Relaxed structures: KLiMgO2

In KLiMgO2, every K atom was replaced by Rb, Ag or Cs. Each began in the structure of KLiMgO2, and the atoms and the lattice relaxed within its symmetry.

AgLiMgO2 (C2/m), unstable to distortion according to a learned potential, relaxed in PBEsol:
{"group": "C2/m", "cell": {"a": 11.103, "b": 3.416, "c": 7.959, "beta": 133.59}, "sites": [["Ag", "4i", 0.0012, 0, 0.1641], ["Li", "4i", 0.245, 0, 0.8733], ["Mg", "4i", 0.1499, 0.5, 0.5372], ["O", "4i", 0.1075, 0.5, 0.7582], ["O", "4i", 0.213, 0.5, 0.3241]]}

AgLiMgO2 (C2/m), unstable to distortion according to a learned potential, relaxed in r2SCAN:
{"group": "C2/m", "cell": {"a": 11.164, "b": 3.412, "c": 8.012, "beta": 133.99}, "sites": [["Ag", "4i", 0.1614, 0, 0.1599], ["Li", "4i", 0.1258, 0.5, 0.8656], ["Mg", "4i", 0.1127, 0, 0.4635], ["O", "4i", 0.111, 0.5, 0.3266], ["O", "4i", 0.1488, 0, 0.7564]]}

AgLiMgO2 (C2/m), held on the lattice of KLiMgO2, relaxed in HSE06:
{"group": "C2/m", "cell": {"a": 10.82, "b": 3.352, "c": 8.276, "beta": 119.93}, "sites": [["Ag", "4i", 0.1558, 0, 0.0742], ["Li", "4i", 0.1709, 0.5, 0.4467], ["Mg", "4i", 0.0628, 0, 0.6858], ["O", "4i", 0.0953, 0.5, 0.831], ["O", "4i", 0.1398, 0, 0.5165]]}

AgLiMgO2 (C2/m), held on the lattice of KLiMgO2, relaxed in PBEsol:
{"group": "C2/m", "cell": {"a": 10.83, "b": 3.351, "c": 8.24, "beta": 120.33}, "sites": [["Ag", "4i", 0.1469, 0, 0.0688], ["Li", "4i", 0.168, 0.5, 0.4319], ["Mg", "4i", 0.0717, 0, 0.6882], ["O", "4i", 0.109, 0.5, 0.8376], ["O", "4i", 0.1354, 0, 0.5042]]}

AgLiMgO2 (C2/m), held on the lattice of KLiMgO2, relaxed in r2SCAN:
{"group": "C2/m", "cell": {"a": 10.812, "b": 3.348, "c": 8.258, "beta": 120.13}, "sites": [["Ag", "4i", 0.1503, 0, 0.0742], ["Li", "4i", 0.1689, 0.5, 0.4385], ["Mg", "4i", 0.0662, 0, 0.6872], ["O", "4i", 0.0997, 0.5, 0.8335], ["O", "4i", 0.1385, 0, 0.5127]]}
